Relaxed surfaces of MgCN2Zr2 (P-3m1)

Miller indices refer to the conventional cell with roughly a = 3.3 Å, c = 7.9 Å. A slab's termination, or an adsorbate's site, needn't be the most stable one. Unless it was free, the lattice is the bulk crystal's, which may come from another functional.

A (01-12) slab (5 C, 5 Mg, 10 N and 10 Zr atoms), relaxed in r2SCAN:
30
Lattice="3.2587 0 0 0 9.6778 0 0 0 24.2687" pbc="T T F"
N 0 0.031 7.609
C 0 3.217 7.567
Zr 1.629 4.848 7.567
N 0 6.418 7.621
Zr 1.629 1.472 7.666
Mg 1.629 8.126 7.659
N 1.629 1.621 9.793
C 1.629 4.84 9.795
Zr 0 6.55 9.777
Mg 0 0.009 9.867
Zr 0 3.171 9.869
N 1.629 8.06 9.903
Mg 1.629 1.646 12.134
N 0 3.269 12.092
C 0 6.485 12.134
Zr 1.629 8.155 12.107
N 0 0.023 12.177
Zr 1.629 4.814 12.162
Zr 0 0.121 14.4
Mg 0 3.283 14.402
N 1.629 4.91 14.366
N 1.629 1.671 14.476
Zr 0 6.419 14.491
C 1.629 8.129 14.474
Zr 1.629 1.82 16.603
Mg 1.629 4.843 16.61
N 0 6.551 16.648
C 0 0.075 16.701
N 0 3.261 16.66
Zr 1.629 8.122 16.702

A (01-13) slab (12 C, 12 Mg, 24 N and 24 Zr atoms), relaxed in r2SCAN:
72
Lattice="6.5173 0 0 -1.6293 11.5534 0 0 0 26.5218" pbc="T T F"
Mg 4.885 11.156 7.628
N -0.081 9.836 7.884
N 3.341 9.83 7.872
Zr 1.629 8.439 8.128
Zr 4.887 8.3 8.167
C 0.018 6.766 8.491
C 3.243 6.77 8.507
Zr 1.627 5.143 8.938
Zr 4.89 5.112 8.958
N -0.001 3.698 9.178
N 3.26 3.692 9.18
Mg 4.871 2.21 9.549
N -0.001 0.532 9.588
Mg 1.645 2.223 9.55
N 3.255 0.543 9.847
Zr 0.038 10.573 9.904
Zr 3.219 10.573 9.913
C 1.625 8.896 10.293
C 4.89 8.857 10.343
Zr 0 7.248 10.749
Zr 3.261 7.243 10.744
N 1.629 5.714 10.998
N 4.888 5.71 10.999
Mg 0.012 4.141 11.405
Mg 3.245 4.143 11.402
N 1.616 2.552 11.736
N 4.9 2.547 11.752
Zr 3.256 1.035 11.938
Zr 0.003 1.051 11.954
C 3.268 10.949 12.249
C -0.007 10.963 12.297
Zr 1.634 9.322 12.644
Zr 4.884 9.341 12.599
N 0.011 7.795 12.883
N 3.251 7.801 12.892
Mg 1.627 6.204 13.263
Mg 4.89 6.204 13.258
N -0.011 4.613 13.638
N 3.266 4.607 13.63
Zr 1.633 3.067 13.923
Zr 4.884 3.086 13.878
C 0.007 1.445 14.225
C 3.249 1.459 14.273
Zr -0.003 11.357 14.568
Zr 3.261 11.373 14.584
N 1.618 9.861 14.77
N 4.901 9.856 14.786
Mg -0.012 8.267 15.117
Mg 3.272 8.265 15.119
N 1.629 6.698 15.523
N 4.888 6.694 15.524
Zr 0 5.16 15.772
Zr 3.257 5.165 15.777
C 4.892 3.512 16.229
C 1.628 3.551 16.179
Zr -0.038 1.835 16.617
Zr 3.298 1.835 16.608
N 4.892 0.311 16.675
N 1.631 0.323 16.934
Mg 1.646 10.198 16.973
Mg 4.872 10.185 16.971
N 0.001 8.71 17.344
N 3.257 8.716 17.342
Zr 1.627 7.296 17.564
Zr 4.89 7.265 17.584
C -0.018 5.642 18.031
C 3.275 5.638 18.015
Zr 4.888 3.969 18.394
Zr 1.63 4.108 18.355
N 0.081 2.572 18.638
N 3.176 2.578 18.649
Mg 1.632 1.252 18.894
